Relaxed surfaces of NbTi2O6 (P42/mnm)

Miller indices refer to the conventional cell with roughly a = 4.7 Å, c = 8.9 Å. A slab's termination, or an adsorbate's site, needn't be the most stable one. Unless it was free, the lattice is the bulk crystal's, which may come from another functional.

A (102) slab (8 Nb, 48 O and 16 Ti atoms, net moment 8 μB), relaxed in r2SCAN:
72
Lattice="4.6759 0 0 0 12.9739 0 0 0 28.104" pbc="T T F"
O 3.542 10.831 7.377
O 3.564 7.997 7.923
O 1.816 0.825 8.054
Ti 2.454 12.053 8.224
O 3.294 5.307 8.514
Nb 4.453 9.478 8.514
O 1.015 11.211 8.886
O 3.815 2.597 8.966
Ti 2.443 6.807 9.075
O 1.342 8.558 9.274
Ti 4.461 4.271 9.528
Nb 2.384 1.635 9.697
O 3.354 12.707 9.651
O 0.917 5.873 9.815
O 3.664 9.998 10.089
O 1.424 3.183 10.288
O 3.226 7.284 10.642
Ti 0.117 11.807 10.66
O 0.964 0.472 10.894
O 3.708 4.535 11.16
Ti 2.252 9.007 11.158
O 3.238 1.821 11.599
O 1.387 10.667 11.552
Nb 0.054 6.243 11.707
O 0.901 7.995 12.04
Ti 2.345 3.442 12.176
O 3.745 12.029 12.255
Ti 4.627 0.798 12.589
O 1.397 5.179 12.575
O 3.2 9.337 12.783
O 0.923 2.501 13.088
Nb 2.316 11.123 13.332
O 3.678 6.61 13.359
O 1.356 12.756 13.69
O 3.221 3.876 13.838
Ti 4.632 8.305 13.759
Ti 2.294 5.591 14.345
O 0.883 10.021 14.266
O 3.694 1.141 14.414
O 1.34 7.287 14.745
Nb 4.654 2.774 14.772
O 3.261 11.395 15.016
O 0.863 4.559 15.321
Ti 2.289 0.125 15.515
O 3.735 8.718 15.529
O 1.407 1.867 15.849
Ti 0.007 10.455 15.928
O 3.239 5.901 16.064
Nb 2.392 7.653 16.397
O 0.9 12.076 16.505
O 3.725 3.23 16.552
Ti 4.59 4.89 16.946
O 1.37 9.361 16.944
O 3.302 0.451 17.21
Ti 2.455 2.09 17.444
O 0.888 6.613 17.462
O 3.762 10.714 17.816
O 1.326 3.899 18.015
O 3.255 8.023 18.289
Nb 0.046 12.262 18.407
O 1.016 1.189 18.453
Ti 2.123 9.626 18.576
O 3.68 5.339 18.83
Ti 0.105 7.09 19.029
O 1.477 11.3 19.138
O 3.353 2.686 19.218
Nb 2.116 4.418 19.59
O 0.956 8.59 19.59
Ti 0.116 1.844 19.88
O 4.154 0.098 20.05
O 1.226 5.899 20.181
O 1.204 3.065 20.727

A (001) slab (4 Nb, 24 O and 8 Ti atoms, net moment 3.9 μB), relaxed in r2SCAN:
36
Lattice="4.6759 0 0 0 4.6759 0 0 0 31.2853" pbc="T T F"
O 3.66 1.016 7.385
O 1.016 3.66 7.385
Ti 2.338 2.338 7.73
Nb 0 0 8.624
O 1.376 1.376 9.006
O 3.3 3.3 9.006
O 3.759 0.917 10.39
O 0.917 3.759 10.39
Ti 2.338 2.338 10.469
Ti 0 0 11.752
O 1.407 1.407 11.944
O 3.269 3.269 11.944
O 3.767 0.909 13.397
Nb 2.338 2.338 13.435
O 0.909 3.767 13.397
Ti 0 0 14.816
O 1.419 1.419 14.921
O 3.257 3.257 14.921
O 3.757 0.919 16.364
O 0.919 3.757 16.364
Ti 2.338 2.338 16.469
Nb 0 0 17.851
O 1.429 1.429 17.888
O 3.247 3.247 17.888
O 3.745 0.931 19.341
O 0.931 3.745 19.341
Ti 2.338 2.338 19.533
Ti 0 0 20.816
O 1.421 1.421 20.895
O 3.255 3.255 20.895
O 3.714 0.962 22.279
O 0.962 3.714 22.279
Nb 2.338 2.338 22.661
Ti 0 0 23.555
O 1.322 1.322 23.9
O 3.354 3.354 23.9

A (211) slab (10 Nb, 60 O and 20 Ti atoms, net moment 7.9 μB), relaxed in r2SCAN:
90
Lattice="10.1355 0 0 4.3144 9.5241 0 0 0 26.0188" pbc="T T F"
O 6.02 7.712 7.428
O 8.599 2.074 7.892
O 6.88 5.14 8.026
O 9.067 6.769 8.076
Ti 7.707 3.55 8.591
Nb 7.288 6.869 8.636
Ti 4.811 8.421 8.592
O 1.055 0.657 8.673
O 11.667 5.617 8.84
O 9.399 4.191 9.017
O 13.146 8.421 9.014
Nb 10.081 2.31 9.144
O 7.975 8.957 9.265
O 1.851 2.914 9.484
O 4.146 4.41 9.488
Ti 10.013 6.022 9.507
Ti 2.741 1.086 9.753
O 5.623 7.439 9.882
O 4.547 1.731 10.096
O 6.866 3.108 10.139
O 10.561 7.749 10.145
Ti 2.363 4.715 10.153
Ti 9.518 9.441 10.322
O 8.106 6.213 10.405
O 9.48 1.87 10.836
Nb 12.381 8.265 10.757
O 7.138 0.477 10.877
Nb 4.959 3.573 10.905
O 3.113 6.459 10.966
O 10.816 5.014 11.167
O 1.972 0.735 11.374
O 5.747 5.245 11.618
Ti 4.843 6.995 11.719
O 14.077 8.797 11.673
O 3.311 3.718 11.844
Ti 7.672 2.168 11.851
O 9.037 9.073 12.04
O 8.337 4.002 12.247
Ti 7.56 5.797 12.228
Ti 10.445 0.986 12.437
O 6.609 7.582 12.407
O 5.936 2.496 12.489
O 11.659 7.852 12.787
O 11.037 2.761 12.978
Nb 10.135 4.591 13.009
O 9.234 6.421 13.041
Nb 7.225 9.353 13.009
O 8.612 1.331 13.232
O 4.199 6.687 13.529
O 3.527 1.601 13.611
Ti 9.826 8.197 13.582
Ti 2.575 3.386 13.79
O 11.934 5.181 13.772
O 1.099 0.109 13.979
O 6.825 5.465 14.175
Ti 12.599 7.015 14.168
O 6.194 0.386 14.346
Ti 5.292 2.188 14.3
O 4.389 3.938 14.401
O 8.163 8.448 14.645
O 9.455 4.169 14.852
O 7.023 2.724 15.053
Nb 5.176 5.61 15.113
O 13.133 8.706 15.141
O 10.791 7.313 15.183
Nb 7.89 0.918 15.262
O 2.03 2.969 15.614
Ti 4.932 9.266 15.696
O 9.71 1.434 15.874
Ti 7.772 4.468 15.866
O 3.27 6.075 15.88
O 5.589 7.452 15.923
O 4.513 1.743 16.137
Ti 7.395 8.097 16.266
Ti 10.258 3.161 16.512
O 5.99 4.772 16.531
O 8.284 6.269 16.535
O 2.161 0.226 16.754
Nb 10.19 6.873 16.875
O 7.125 0.762 17.005
O 10.872 4.992 17.002
O 8.604 3.566 17.179
O 9.081 8.526 17.346
Ti 5.324 0.762 17.427
Nb 2.847 2.314 17.383
Ti 12.564 5.633 17.428
O 11.204 2.414 17.943
O 3.255 4.043 17.993
O 11.672 7.109 18.127
O 4.116 1.471 18.591

A (201) slab (10 Nb, 60 O and 20 Ti atoms, net moment 10 μB), relaxed in r2SCAN:
90
Lattice="4.6759 0 0 0 18.5828 0 0 0 27.5051" pbc="T T F"
O 0.427 6.351 7.344
O 3.544 3.332 8.087
O 0.716 9.306 8.109
Ti 4.556 4.808 8.273
O 1.778 1.109 8.408
Nb 0.165 7.647 8.743
O 0.667 12.118 8.893
O 1.349 4.365 9.287
O 3.631 5.998 9.281
O 3.495 16.83 9.251
Nb 2.326 2.596 9.467
Ti 0.119 10.493 9.493
Ti 2.46 18.305 9.451
O 0.817 14.892 9.616
O 3.625 8.801 9.831
O 1.402 7.191 10.023
O 3.392 1.046 10.287
Ti 0.177 13.247 10.259
O 1.008 17.885 10.432
O 3.653 11.658 10.62
Ti 2.407 5.421 10.741
Nb 4.603 16.135 10.695
O 1.354 10.102 10.791
O 3.317 3.812 10.926
O 0.999 2.258 11.029
O 3.629 14.543 11.277
Ti 2.362 8.459 11.374
O 1.382 12.938 11.565
Ti 0.091 0.652 11.708
O 3.268 6.717 11.826
O 0.96 5.158 11.936
O 3.675 17.468 12.011
Nb 2.436 11.221 12.14
O 1.331 15.87 12.205
Ti 0.082 3.379 12.391
O 3.401 9.593 12.614
O 0.981 8.028 12.719
Ti 2.301 14.272 12.818
O 3.734 1.785 12.906
O 1.402 0.197 13.028
Nb 0.024 6.368 13.22
O 3.338 12.539 13.302
Ti 2.402 17.045 13.379
O 1.013 10.93 13.508
O 3.744 4.679 13.693
O 1.406 3.081 13.812
O 3.351 15.413 13.997
Ti 0.064 9.298 14.126
O 1 13.804 14.203
Nb 2.362 1.392 14.285
O 3.74 7.563 14.477
O 1.396 5.975 14.599
Ti 4.639 12.07 14.687
O 3.319 18.315 14.786
O 1.063 16.75 14.891
Ti 2.42 4.381 15.114
O 3.668 10.473 15.3
Nb 0.098 15.121 15.365
O 1.337 8.875 15.494
O 3.298 2.602 15.569
O 0.93 1.043 15.679
Ti 2.429 7.108 15.797
O 3.72 13.404 15.94
Ti 0.024 17.883 16.131
O 1.291 11.8 16.228
O 3.337 5.502 16.476
O 0.979 3.948 16.579
O 3.692 16.24 16.714
Ti 0.069 2.339 16.765
Nb 2.265 10.208 16.81
O 1.315 14.684 16.885
O 3.346 8.458 17.073
O 1.054 6.713 17.218
Ti 2.515 13.095 17.246
O 3.74 0.569 17.482
O 1.287 17.542 17.674
O 3.155 11.451 17.889
Nb 4.664 5.164 18.039
Ti 2.457 15.849 18.012
Ti 0.122 8.038 18.054
O 1.293 1.762 18.224
O 3.687 3.395 18.218
O 1.157 9.512 18.254
O 3.005 14.225 18.613
Nb 2.503 0.113 18.762
O 4.116 6.651 19.097
Ti 2.218 2.951 19.232
O 1.207 4.428 19.418
O 3.054 17.036 19.396
O 2.765 1.409 20.161
